Relaxed point defects in LuTa3O9 (P21/m)

Each is one defect in a periodic cell, named by the atoms that it adds and removes. Nearby atoms may have rearranged, and its site needn't be the most stable one. Unless it was free, the lattice is the bulk crystal's, which may come from another functional.

One interstitial Au atom (AuLu8O72Ta24, charge +3), loosely relaxed in r2SCAN:
105
Lattice="-0.3617 7.4066 8.2102 0.3617 7.4066 -8.2102 -10.3831 7.4066 0" pbc="T T T"
O -8.548 14.127 -7.038
O -0.479 7.925 -6.457
O -5.652 10.602 -6.439
Ta -2.211 7.351 -5.743
Ta -7.389 11.106 -5.743
Ta -2.21 11.181 -5.744
O -2.762 9.267 -5.648
Ta -7.454 14.538 -5.578
O -6.562 12.903 -5.354
Lu -10.05 16.699 -4.667
Lu -4.792 9.27 -4.629
O -3.658 7.077 -4.382
O -3.662 11.443 -4.379
O -8.847 11.47 -4.392
O -8.911 14.462 -4.328
O -6.387 15.143 -3.872
O -1.139 7.766 -3.834
O -6.35 10.756 -3.846
O -1.146 10.788 -3.838
Lu -0.027 5.519 -3.548
Lu -5.164 12.95 -3.533
O -8.563 9.268 -2.864
O -8.554 16.666 -2.911
O -3.361 9.257 -2.848
O -7.235 12.983 -2.583
O -2.059 12.971 -2.553
O -2.056 5.554 -2.548
Ta -2.569 7.484 -2.53
Ta -2.611 11.045 -2.494
Ta -7.815 11.071 -2.517
Ta -7.844 14.883 -2.438
O -4.366 6.911 -1.83
O -9.55 11.61 -1.775
O -4.35 11.62 -1.782
O -9.562 14.306 -1.755
O -4.37 14.325 -1.788
O -9.567 19.013 -1.78
O -1.599 3.194 -0.987
O -1.671 7.834 -0.955
O -6.896 7.93 -1.005
O -1.656 10.621 -0.979
O -6.845 10.722 -0.98
O -6.864 18.087 -0.973
O -6.866 15.284 -0.946
O -4.692 9.261 -0.171
O -9.782 16.642 -0.212
O -4.631 16.685 -0.2
Ta -5.046 7.35 -0.088
O -9.578 9.227 -0.149
Ta -0.02 3.782 0.004
Ta -0.006 7.425 0.02
Ta -5.135 11.169 -0.009
Ta -0.086 14.654 0.015
Ta -5.179 14.833 -0.014
Ta -10.377 18.446 -0.005
O -0.667 12.908 0.148
O -0.578 5.547 0.199
O -5.778 5.588 0.169
O -5.763 12.984 0.196
Au -7.718 8.893 0.565
O -3.526 4.171 0.947
O -3.514 14.376 0.939
O -3.53 6.965 0.988
O -8.718 11.571 0.996
O -3.496 11.57 0.962
O -8.723 14.353 0.975
O -8.723 18.924 0.956
O -6.184 7.986 1.649
O -0.825 3.205 1.759
O -0.823 7.913 1.786
O -0.818 10.6 1.779
O -6.006 10.666 1.805
O -6.007 15.342 1.775
Ta -2.548 7.37 2.529
O -8.358 9.267 2.46
Ta -2.545 11.182 2.497
Ta -7.712 11.31 2.531
Ta -7.724 14.801 2.451
O -8.373 16.659 2.547
O -3.146 9.267 2.569
O -1.83 5.563 2.856
O -6.969 13.025 2.877
O -1.816 12.974 2.866
Lu -5.189 9.295 3.582
Lu -10.39 16.687 3.586
O -4.048 7.088 3.834
O -4.021 11.444 3.845
O -9.219 11.462 3.828
O -9.224 14.471 3.84
O -1.525 7.747 4.375
O -6.725 10.779 4.36
O -1.514 10.785 4.38
O -6.715 15.18 4.363
Lu -0.403 5.537 4.633
Lu -5.525 12.959 4.651
O -3.728 9.263 5.354
O -7.585 12.973 5.643
Ta -8.234 14.841 5.606
Ta -2.998 7.475 5.73
Ta -8.202 11.05 5.728
Ta -2.99 11.044 5.738
O -4.719 11.619 6.43
O -9.911 14.302 6.463
O -1.994 7.898 7.237
Ta -5.559 11.116 8.203

One interstitial Au atom (AuLu8O72Ta24, charge +1), loosely relaxed in r2SCAN:
105
Lattice="-0.3617 7.4066 8.2102 0.3617 7.4066 -8.2102 -10.3831 7.4066 0" pbc="T T T"
O -8.425 14.299 -7.183
O -0.478 7.896 -6.415
O -5.653 10.598 -6.439
Ta -2.213 7.344 -5.719
Ta -7.376 11.155 -5.748
Ta -2.211 11.17 -5.72
Ta -7.387 14.712 -5.696
O -2.782 9.256 -5.637
O -6.646 12.944 -5.346
Lu -4.817 9.256 -4.64
Lu -10.031 16.663 -4.646
O -3.674 7.066 -4.371
O -3.675 11.447 -4.37
O -8.865 11.454 -4.385
O -8.866 14.469 -4.367
O -6.35 10.769 -3.863
O -1.152 7.745 -3.828
O -1.153 10.77 -3.829
O -6.355 15.15 -3.828
Lu -0.019 5.568 -3.566
Lu -5.197 12.962 -3.565
O -8.551 9.257 -2.857
O -3.377 9.257 -2.856
O -8.58 16.664 -2.864
O -2.045 5.554 -2.562
Ta -7.848 11.085 -2.56
O -7.251 12.977 -2.591
O -2.045 12.96 -2.562
Ta -2.617 7.472 -2.491
Ta -2.618 11.044 -2.493
Ta -7.833 14.881 -2.485
O -4.337 6.884 -1.772
O -9.562 11.599 -1.762
O -4.339 11.63 -1.773
O -9.566 14.305 -1.775
O -4.377 14.311 -1.792
O -9.567 19.018 -1.777
O -6.765 7.744 -1.077
O -6.768 10.77 -1.075
O -1.702 3.265 -0.96
O -1.665 7.866 -0.967
O -1.666 10.646 -0.969
O -6.864 15.254 -0.964
O -6.864 18.074 -0.964
O -9.927 9.255 -0.153
O -4.66 9.256 -0.161
O -9.813 16.659 -0.191
O -4.627 16.663 -0.199
Ta -0.065 3.746 0.004
Ta -5.099 7.352 0.013
Ta -0.001 7.404 -0.002
Ta -5.098 11.153 0.013
Ta -0.071 14.741 0.01
Ta -5.189 14.813 -0.013
Ta -10.378 18.486 -0.007
O -5.753 5.548 0.209
O -0.623 5.572 0.194
O -0.625 12.934 0.192
O -5.753 12.964 0.208
Au -7.66 9.252 0.313
O -3.529 4.144 0.966
O -3.461 6.941 0.957
O -8.787 11.617 1.026
O -3.464 11.572 0.958
O -8.717 14.366 0.955
O -3.527 14.369 0.965
O -8.72 18.959 0.955
O -0.84 3.207 1.795
O -5.975 7.851 1.821
O -0.807 7.909 1.795
O -0.807 10.6 1.794
O -5.978 10.661 1.819
O -6.013 15.321 1.771
Ta -2.532 7.351 2.509
Ta -7.749 11.211 2.514
Ta -2.53 11.164 2.508
Ta -7.737 14.768 2.463
O -8.329 9.257 2.625
O -3.135 9.257 2.564
O -8.344 16.663 2.556
O -1.821 5.551 2.873
O -7.007 12.977 2.864
O -1.82 12.962 2.874
Lu -5.179 9.257 3.567
Lu -10.371 16.661 3.565
O -4.025 7.062 3.833
O -9.227 11.454 3.842
O -4.025 11.453 3.833
O -9.226 14.466 3.826
O -6.713 15.152 4.347
O -1.516 7.746 4.381
O -6.716 10.77 4.382
O -1.515 10.767 4.38
Lu -0.381 5.54 4.642
Lu -5.559 12.964 4.646
O -3.733 9.257 5.341
O -7.613 12.944 5.618
Ta -3.006 7.461 5.713
Ta -8.193 11.04 5.724
Ta -3.007 11.055 5.711
Ta -8.213 14.837 5.652
O -4.74 11.611 6.418
O -9.924 14.317 6.45
O -2.061 7.842 7.25
Ta -5.549 11.099 8.198

One interstitial Au atom (AuLu8O72Ta24, charge +2, atomic moments summing to 0.9 μB), loosely relaxed in r2SCAN:
105
Lattice="-0.3617 7.4066 8.2102 0.3617 7.4066 -8.2102 -10.3831 7.4066 0" pbc="T T T"
O -8.492 14.2 -7.109
O -0.481 7.912 -6.439
O -5.653 10.603 -6.436
Ta -2.214 7.347 -5.734
Ta -7.385 11.137 -5.743
Ta -2.21 11.176 -5.731
Ta -7.413 14.637 -5.652
O -2.773 9.261 -5.642
O -6.608 12.928 -5.349
Lu -10.039 16.678 -4.655
Lu -4.806 9.265 -4.636
O -3.666 7.071 -4.376
O -3.669 11.447 -4.375
O -8.856 11.461 -4.386
O -8.88 14.47 -4.351
O -1.146 7.754 -3.832
O -6.35 10.764 -3.849
O -1.151 10.777 -3.832
O -6.368 15.142 -3.846
Lu -0.018 5.547 -3.56
Lu -5.185 12.961 -3.553
O -8.554 9.263 -2.855
O -3.369 9.256 -2.852
O -8.566 16.668 -2.886
O -2.048 5.552 -2.556
O -7.24 12.978 -2.579
O -2.054 12.967 -2.555
Ta -2.591 7.476 -2.512
Ta -2.617 11.046 -2.496
Ta -7.829 11.081 -2.533
Ta -7.838 14.883 -2.467
O -4.35 6.897 -1.797
O -9.559 11.606 -1.771
O -4.354 11.623 -1.782
O -9.563 14.307 -1.769
O -4.372 14.319 -1.79
O -9.567 19.016 -1.775
O -6.814 7.835 -1.054
O -1.651 3.22 -0.978
O -1.665 7.848 -0.963
O -1.665 10.635 -0.974
O -6.832 10.726 -1.006
O -6.865 15.272 -0.959
O -6.865 18.081 -0.964
O -9.746 9.242 -0.156
O -4.684 9.262 -0.163
O -9.796 16.651 -0.206
O -4.628 16.676 -0.199
Ta -0.049 3.762 -0.001
Ta -5.067 7.351 -0.034
Ta 0 7.417 0.009
Ta -5.121 11.17 -0.003
Ta -0.078 14.697 0.011
Ta -5.185 14.828 -0.017
Ta -10.38 18.467 -0.006
O -5.764 5.567 0.191
O -0.593 5.557 0.196
O -0.649 12.922 0.164
O -5.763 12.978 0.196
Au -7.702 9.062 0.459
O -3.522 14.372 0.95
O -3.524 4.157 0.956
O -3.482 6.95 0.967
O -8.749 11.575 1.008
O -3.489 11.57 0.963
O -8.716 14.358 0.962
O -8.726 18.942 0.959
O -0.834 3.203 1.774
O -6.055 7.914 1.752
O -0.81 7.912 1.79
O -0.815 10.6 1.785
O -6.011 10.658 1.798
O -6.01 15.333 1.771
Ta -2.537 7.36 2.518
Ta -2.539 11.172 2.503
Ta -7.739 11.266 2.534
Ta -7.731 14.787 2.457
O -8.34 9.267 2.559
O -3.138 9.261 2.564
O -8.356 16.664 2.553
O -1.822 5.556 2.866
O -6.988 13.001 2.871
O -1.819 12.968 2.868
Lu -5.19 9.265 3.559
Lu -10.377 16.676 3.579
O -4.033 7.073 3.83
O -4.026 11.447 3.837
O -9.229 11.466 3.842
O -9.224 14.47 3.83
O -1.518 7.747 4.378
O -6.72 10.776 4.373
O -1.516 10.777 4.377
O -6.711 15.164 4.35
Lu -0.393 5.542 4.642
Lu -5.544 12.962 4.651
O -3.733 9.259 5.342
O -7.597 12.957 5.632
Ta -8.219 14.841 5.631
Ta -3.001 7.47 5.72
Ta -8.196 11.046 5.732
Ta -3.003 11.048 5.72
O -4.729 11.615 6.425
O -9.915 14.31 6.456
O -2.024 7.88 7.241
Ta -5.554 11.11 8.205

One interstitial Au atom (AuLu8O72Ta24, charge +4, atomic moments summing to 0.9 μB), loosely relaxed in r2SCAN:
105
Lattice="-0.3617 7.4066 8.2102 0.3617 7.4066 -8.2102 -10.3831 7.4066 0" pbc="T T T"
O -8.397 14.328 -7.172
O -0.461 7.924 -6.468
O -5.654 10.595 -6.426
Ta -2.203 7.348 -5.748
Ta -7.385 11.091 -5.722
Ta -2.219 11.178 -5.74
O -2.751 9.261 -5.648
Ta -7.383 14.548 -5.495
O -6.548 12.899 -5.337
Lu -10.052 16.708 -4.679
Lu -4.784 9.26 -4.623
O -3.649 7.078 -4.388
O -3.661 11.431 -4.367
O -8.835 11.455 -4.358
O -8.902 14.422 -4.363
O -6.384 15.163 -3.887
O -1.127 7.758 -3.843
O -6.348 10.75 -3.816
O -1.147 10.787 -3.825
Lu -0.032 5.502 -3.549
Lu -5.152 12.909 -3.508
O -8.558 9.263 -2.859
O -8.547 16.647 -2.924
O -3.349 9.253 -2.842
O -7.223 12.971 -2.561
O -2.077 12.969 -2.554
O -2.052 5.551 -2.543
Ta -2.556 7.481 -2.537
Ta -2.605 11.035 -2.478
Ta -7.82 11.059 -2.491
Ta -7.864 14.868 -2.406
O -4.358 6.905 -1.843
O -9.549 11.621 -1.767
O -4.367 11.59 -1.773
O -9.571 14.31 -1.755
O -4.386 14.313 -1.799
O -9.561 19.013 -1.77
O -1.598 3.2 -0.98
O -6.895 7.905 -1.027
O -1.658 7.864 -0.966
O -6.879 18.08 -0.962
O -6.924 10.638 -0.885
O -1.641 10.673 -0.947
O -6.875 15.276 -0.94
O -9.592 9.245 -0.19
O -4.699 9.25 -0.18
O -9.75 16.664 -0.19
O -4.641 16.674 -0.207
Ta -5.036 7.335 -0.105
Ta -0.034 3.821 0.015
Ta -0.015 7.455 0.035
Ta -5.136 11.156 0.008
Ta -0.134 14.713 -0.037
Ta -5.172 14.822 -0.012
Ta -10.35 18.461 0.013
Ta -5.204 18.515 -0.004
O -5.775 5.58 0.165
O -0.594 5.577 0.201
O -5.772 12.971 0.177
O -0.589 12.95 0.204
Au -7.752 8.855 0.52
O -3.508 14.365 0.934
O -3.534 4.161 0.951
O -3.527 6.96 0.98
O -8.727 11.562 1.002
O -3.514 11.561 0.976
O -8.725 14.352 0.963
O -8.72 19.008 1.006
O -6.202 7.989 1.609
O -0.827 3.214 1.76
O -0.826 7.922 1.788
O -6.024 10.646 1.805
O -0.809 10.605 1.786
O -6.005 15.335 1.768
O -8.362 9.263 2.426
Ta -7.721 14.799 2.435
Ta -2.554 7.364 2.525
Ta -2.536 11.179 2.503
Ta -7.718 11.313 2.539
O -8.381 16.658 2.539
O -3.139 9.266 2.566
O -1.836 5.561 2.857
O -6.967 13.024 2.869
O -1.812 12.972 2.862
Lu -5.168 9.327 3.572
Lu -10.395 16.682 3.598
O -4.059 7.085 3.829
O -9.226 11.448 3.83
O -4.022 11.441 3.846
O -9.229 14.465 3.825
O -1.536 7.74 4.37
O -6.729 10.777 4.356
O -1.518 10.784 4.383
O -6.72 15.175 4.351
Lu -0.413 5.529 4.634
Lu -5.522 12.96 4.647
O -3.737 9.266 5.351
O -7.588 12.961 5.636
Ta -8.245 14.819 5.576
Ta -3.027 7.47 5.699
Ta -8.203 11.037 5.732
Ta -2.995 11.043 5.748
O -4.724 11.613 6.433
O -9.936 14.314 6.433
O -2.029 7.919 7.219

One interstitial Ag atom (AgLu8O72Ta24, charge +1), loosely relaxed in r2SCAN:
105
Lattice="-0.3617 7.4066 8.2102 0.3617 7.4066 -8.2102 -10.3831 7.4066 0" pbc="T T T"
O -8.396 14.362 -7.204
O -0.471 7.898 -6.42
O -5.651 10.598 -6.436
Ta -2.209 7.344 -5.719
Ta -7.376 11.154 -5.744
Ta -2.205 11.171 -5.72
Ta -7.39 14.709 -5.679
O -2.778 9.257 -5.637
O -6.641 12.943 -5.344
Lu -4.814 9.256 -4.639
Lu -10.021 16.662 -4.649
O -3.671 7.068 -4.37
O -3.671 11.445 -4.371
O -8.862 11.453 -4.384
O -8.87 14.464 -4.364
O -6.347 10.769 -3.857
O -1.15 7.745 -3.828
O -1.151 10.769 -3.83
O -6.354 15.15 -3.828
Lu -0.019 5.561 -3.56
Lu -5.193 12.96 -3.561
O -8.547 9.258 -2.851
O -3.373 9.257 -2.853
O -8.575 16.663 -2.864
O -2.049 5.553 -2.564
O -7.247 12.979 -2.59
O -2.049 12.962 -2.564
Ta -2.614 7.472 -2.49
Ta -2.615 11.045 -2.492
Ta -7.84 11.084 -2.55
Ta -7.831 14.882 -2.475
O -4.34 6.886 -1.776
O -9.563 11.602 -1.769
O -4.341 11.627 -1.777
O -9.563 14.306 -1.772
O -4.38 14.31 -1.791
O -9.564 19.016 -1.773
O -6.782 7.744 -1.058
O -6.784 10.769 -1.058
O -1.706 3.267 -0.961
O -1.662 7.86 -0.963
O -1.663 10.653 -0.966
O -6.863 15.257 -0.958
O -6.862 18.07 -0.958
O -9.924 9.255 -0.187
O -4.679 9.255 -0.165
O -9.807 16.659 -0.186
O -4.62 16.663 -0.198
Ta -0.062 3.732 -0.003
Ta -5.111 7.351 0.005
Ta -5.11 11.153 0.007
Ta -10.382 14.808 0.005
Ta -5.186 14.815 -0.007
Ta -0.069 14.751 0.003
Ta -10.375 18.484 -0.001
O -5.753 5.544 0.208
O -0.604 5.567 0.199
O -0.605 12.939 0.197
O -5.752 12.968 0.208
Ag -7.697 9.255 0.3
O -3.525 4.145 0.967
O -3.474 6.946 0.961
O -8.76 11.558 1.008
O -3.474 11.567 0.961
O -8.713 14.358 0.96
O -3.524 14.368 0.965
O -8.716 18.969 0.96
O -0.834 3.204 1.791
O -6.011 7.87 1.79
O -0.807 7.909 1.796
O -6.011 10.641 1.789
O -0.807 10.6 1.795
O -6.011 15.322 1.774
Ta -2.534 7.351 2.507
Ta -7.752 11.215 2.531
Ta -2.532 11.164 2.506
Ta -7.736 14.77 2.467
O -8.321 9.257 2.615
O -3.138 9.257 2.562
O -8.343 16.664 2.556
O -1.819 5.553 2.873
O -7.003 12.978 2.866
O -1.818 12.961 2.873
Lu -5.187 9.256 3.552
Lu -10.369 16.663 3.571
O -4.031 7.062 3.828
O -9.232 11.456 3.846
O -4.03 11.453 3.828
O -9.224 14.468 3.826
O -1.518 7.749 4.38
O -6.715 10.769 4.381
O -1.518 10.766 4.38
O -6.71 15.152 4.353
Lu -0.381 5.548 4.649
Lu -5.558 12.965 4.649
O -3.74 9.258 5.335
O -7.611 12.941 5.62
Ta -3.012 7.464 5.71
Ta -8.191 11.039 5.735
Ta -3.012 11.052 5.71
Ta -8.205 14.838 5.662
O -4.742 11.611 6.418
O -9.925 14.315 6.441
O -2.065 7.841 7.248
Ta -5.545 11.098 8.203

One interstitial Ag atom (AgLu8O72Ta24, charge +3), loosely relaxed in r2SCAN:
105
Lattice="-0.3617 7.4066 8.2102 0.3617 7.4066 -8.2102 -10.3831 7.4066 0" pbc="T T T"
O -8.466 14.246 -7.111
O -0.472 7.919 -6.456
O -5.649 10.598 -6.434
Ta -2.208 7.347 -5.743
Ta -7.385 11.109 -5.736
Ta -2.21 11.178 -5.741
O -2.759 9.263 -5.647
Ta -7.44 14.556 -5.577
O -6.566 12.908 -5.35
Lu -10.045 16.695 -4.669
Lu -4.791 9.264 -4.628
O -3.657 7.076 -4.382
O -3.661 11.441 -4.376
O -8.845 11.465 -4.384
O -8.911 14.45 -4.342
O -6.384 15.146 -3.874
O -1.14 7.761 -3.834
O -6.348 10.754 -3.84
O -1.147 10.785 -3.835
Lu -0.029 5.517 -3.548
Lu -5.162 12.945 -3.532
O -8.56 9.265 -2.863
O -8.554 16.661 -2.91
O -3.357 9.256 -2.845
O -7.231 12.977 -2.579
O -2.061 12.971 -2.553
O -2.056 5.551 -2.546
Ta -2.573 7.48 -2.525
Ta -2.609 11.043 -2.491
Ta -7.815 11.068 -2.513
Ta -7.846 14.877 -2.439
O -4.367 6.908 -1.828
O -9.549 11.612 -1.773
O -4.354 11.614 -1.783
O -9.562 14.308 -1.757
O -4.369 14.321 -1.788
O -9.566 19.013 -1.774
O -1.6 3.198 -0.986
O -1.666 7.839 -0.957
O -6.899 7.886 -1
O -1.653 10.641 -0.968
O -6.863 10.695 -0.964
O -6.866 15.279 -0.95
O -6.868 18.084 -0.967
O -9.589 9.235 -0.157
O -4.701 9.257 -0.178
O -9.773 16.65 -0.202
O -4.63 16.678 -0.2
Ta -5.075 7.351 -0.091
Ta -0.022 3.791 0.007
Ta -0.003 7.434 0.023
Ta -5.139 11.166 -0.012
Ta -0.075 14.68 0.006
Ta -5.179 14.829 -0.013
Ta -10.371 18.458 0.006
O -5.775 5.575 0.176
O -0.576 5.553 0.202
O -0.63 12.925 0.176
O -5.767 12.979 0.191
Ag -7.712 8.974 0.536
O -3.524 4.165 0.947
O -3.513 14.371 0.939
O -3.546 6.971 0.988
O -8.712 11.544 0.995
O -3.507 11.563 0.967
O -8.721 14.35 0.973
O -8.722 18.954 0.972
O -6.2 7.984 1.636
O -0.823 3.205 1.761
O -0.826 7.915 1.783
O -6.029 10.644 1.789
O -0.818 10.6 1.782
O -6.006 15.337 1.775
Ta -2.555 7.364 2.52
O -8.35 9.257 2.479
Ta -2.548 11.177 2.501
Ta -7.719 11.298 2.545
Ta -7.726 14.795 2.454
O -8.37 16.659 2.545
O -3.148 9.266 2.569
O -1.832 5.561 2.855
O -6.969 13.017 2.873
O -1.818 12.97 2.866
Lu -5.191 9.294 3.578
Lu -10.389 16.681 3.586
O -4.05 7.087 3.833
O -4.026 11.442 3.844
O -9.226 11.458 3.833
O -9.224 14.469 3.833
O -1.529 7.745 4.372
O -6.726 10.776 4.363
O -1.517 10.781 4.38
O -6.717 15.174 4.361
Lu -0.401 5.541 4.632
Lu -5.529 12.959 4.652
O -3.733 9.262 5.353
O -7.59 12.965 5.637
Ta -8.233 14.839 5.617
Ta -2.999 7.476 5.727
Ta -8.204 11.046 5.734
Ta -2.994 11.043 5.738
O -4.722 11.615 6.431
O -9.925 14.302 6.443
O -1.99 7.907 7.23
Ta -5.558 11.112 8.206

One interstitial Ag atom (AgLu8O72Ta24, charge +2, atomic moments summing to 0.9 μB), loosely relaxed in r2SCAN:
105
Lattice="-0.3617 7.4066 8.2102 0.3617 7.4066 -8.2102 -10.3831 7.4066 0" pbc="T T T"
O -8.395 14.362 -7.199
O -0.471 7.903 -6.442
O -5.648 10.595 -6.432
Ta -2.208 7.342 -5.727
Ta -7.376 11.14 -5.743
Ta -2.206 11.17 -5.726
Ta -7.392 14.664 -5.652
O -2.769 9.256 -5.64
O -6.622 12.93 -5.343
Lu -10.027 16.664 -4.656
Lu -4.805 9.255 -4.634
O -3.665 7.068 -4.373
O -3.665 11.443 -4.372
O -8.86 11.452 -4.384
O -8.877 14.458 -4.361
O -6.349 10.763 -3.851
O -1.148 7.743 -3.831
O -1.148 10.771 -3.831
O -6.361 15.147 -3.839
Lu -0.022 5.554 -3.563
Lu -5.183 12.956 -3.556
O -8.55 9.257 -2.85
O -8.569 16.663 -2.878
O -3.364 9.256 -2.848
O -2.051 5.548 -2.552
O -7.238 12.974 -2.581
O -2.051 12.965 -2.553
Ta -2.604 7.471 -2.499
Ta -2.607 11.043 -2.497
Ta -7.84 11.083 -2.548
Ta -7.834 14.879 -2.468
O -4.352 6.896 -1.788
O -9.562 11.613 -1.769
O -4.352 11.618 -1.785
O -9.563 14.309 -1.766
O -4.369 14.312 -1.786
O -9.564 19.015 -1.765
O -1.651 3.219 -0.981
O -6.839 7.785 -1.021
O -1.656 7.858 -0.964
O -6.839 10.725 -1.016
O -1.657 10.653 -0.965
O -6.863 15.261 -0.959
O -6.863 18.068 -0.958
O -9.755 9.255 -0.185
O -4.715 9.257 -0.173
O -9.777 16.661 -0.191
O -4.624 16.664 -0.196
Ta -0.067 3.795 0
Ta -5.112 7.35 -0.018
Ta -5.116 11.168 -0.012
Ta -0.071 14.708 0.002
Ta -10.373 14.841 0.005
Ta -5.184 14.822 -0.008
Ta -10.372 18.474 0.003
O -5.764 5.546 0.201
O -0.606 5.573 0.203
O -0.611 12.934 0.201
O -5.766 12.97 0.197
Ag -7.748 9.243 0.393
O -3.518 4.147 0.956
O -3.496 6.955 0.966
O -8.753 11.546 1.009
O -3.496 11.559 0.967
O -8.719 14.35 0.966
O -3.518 14.365 0.954
O -8.723 18.974 0.969
O -0.832 3.2 1.77
O -6.06 7.901 1.756
O -0.813 7.913 1.786
O -6.052 10.62 1.763
O -0.813 10.596 1.787
O -6.009 15.323 1.777
Ta -2.539 7.351 2.507
Ta -2.539 11.162 2.507
Ta -7.737 14.78 2.465
O -8.351 16.662 2.55
O -8.335 9.255 2.576
O -3.142 9.256 2.562
Ta -7.751 11.253 2.557
O -1.82 5.552 2.866
O -6.987 12.989 2.868
O -1.819 12.961 2.866
Lu -5.191 9.256 3.546
Lu -10.372 16.663 3.58
O -4.032 7.069 3.833
O -4.031 11.445 3.835
O -9.239 11.461 3.85
O -9.223 14.468 3.825
O -1.519 7.745 4.375
O -6.723 10.769 4.371
O -1.519 10.77 4.375
O -6.711 15.155 4.358
Lu -0.386 5.553 4.646
Lu -5.547 12.965 4.654
O -3.737 9.257 5.341
O -7.602 12.945 5.627
Ta -3.004 7.468 5.714
Ta -8.195 11.041 5.742
Ta -3.007 11.045 5.714
Ta -8.206 14.838 5.657
O -4.731 11.609 6.425
O -9.925 14.304 6.44
O -2.013 7.887 7.23
Ta -5.548 11.103 8.206

One interstitial Zn atom (Lu8O72Ta24Zn, charge +2), loosely relaxed in r2SCAN:
105
Lattice="-0.3617 7.4066 8.2102 0.3617 7.4066 -8.2102 -10.3831 7.4066 0" pbc="T T T"
O -8.351 14.412 -7.236
O -0.468 7.907 -6.439
O -5.648 10.599 -6.426
Ta -2.207 7.345 -5.725
Ta -7.377 11.143 -5.73
Ta -2.206 11.169 -5.725
Ta -7.382 14.675 -5.67
O -2.773 9.256 -5.643
O -6.619 12.931 -5.339
Lu -10.008 16.663 -4.673
Lu -4.804 9.256 -4.628
O -3.666 7.069 -4.373
O -8.85 11.45 -4.361
O -3.666 11.443 -4.373
O -8.873 14.472 -4.376
O -1.151 7.747 -3.829
O -6.346 10.761 -3.823
O -1.152 10.767 -3.83
O -6.361 15.151 -3.846
Lu -0.021 5.556 -3.561
Lu -5.181 12.955 -3.554
O -8.557 16.663 -2.892
O -8.542 9.257 -2.842
O -3.361 9.257 -2.849
O -2.058 5.55 -2.557
O -7.226 12.962 -2.554
O -2.058 12.964 -2.558
Ta -2.611 7.471 -2.494
Ta -2.611 11.044 -2.495
Ta -7.833 11.078 -2.52
Ta -7.831 14.879 -2.472
O -4.375 6.912 -1.791
O -9.565 11.604 -1.782
O -4.376 11.6 -1.791
O -9.558 14.31 -1.773
O -4.37 14.311 -1.784
O -9.558 19.014 -1.774
O -1.659 3.22 -0.98
O -1.659 7.841 -0.957
O -1.66 10.671 -0.958
O -6.866 15.261 -0.961
O -6.866 18.065 -0.962
O -6.927 7.881 -0.916
O -6.928 10.629 -0.915
O -9.704 9.257 -0.157
O -4.692 9.255 -0.199
O -9.781 16.66 -0.192
O -4.633 16.662 -0.201
Ta -0.057 3.741 -0.005
Ta -5.13 7.359 -0.011
Ta -5.13 11.146 -0.011
Ta -10.372 14.827 0.009
Ta -5.19 14.813 -0.001
Ta -0.059 14.754 -0.001
Ta -10.368 18.479 0.004
Ta -5.189 18.505 -0.001
O -5.774 5.55 0.172
O -0.557 5.553 0.203
O -5.774 12.961 0.171
O -0.559 12.955 0.203
Zn -7.797 9.254 0.28
O -3.526 4.151 0.961
O -3.521 6.961 0.976
O -8.715 11.509 0.976
O -3.523 11.552 0.976
O -8.713 14.356 0.979
O -3.524 14.362 0.96
O -8.716 18.971 0.979
O -6.061 7.913 1.743
O -6.063 10.598 1.741
O -0.831 3.197 1.77
O -0.812 7.909 1.786
O -0.813 10.601 1.785
O -6.009 15.32 1.785
O -8.309 9.256 2.44
Ta -2.54 7.351 2.507
Ta -7.745 11.246 2.539
Ta -2.539 11.163 2.505
Ta -7.737 14.778 2.481
O -3.138 9.257 2.562
O -8.345 16.663 2.567
O -1.82 5.551 2.863
O -6.981 12.988 2.87
O -1.819 12.962 2.863
Lu -5.192 9.256 3.543
Lu -10.37 16.664 3.59
O -4.032 7.069 3.832
O -9.235 11.449 3.833
O -4.032 11.445 3.833
O -9.212 14.471 3.848
O -1.521 7.742 4.374
O -6.723 10.768 4.364
O -1.521 10.772 4.373
O -6.707 15.158 4.387
Lu -0.382 5.554 4.648
Lu -5.545 12.965 4.655
O -3.74 9.257 5.338
Ta -3.01 7.47 5.717
Ta -8.191 11.041 5.736
Ta -3.01 11.045 5.715
O -7.588 12.958 5.655
Ta -8.196 14.842 5.69
O -4.732 11.609 6.426
O -9.926 14.314 6.429
O -2.017 7.886 7.23
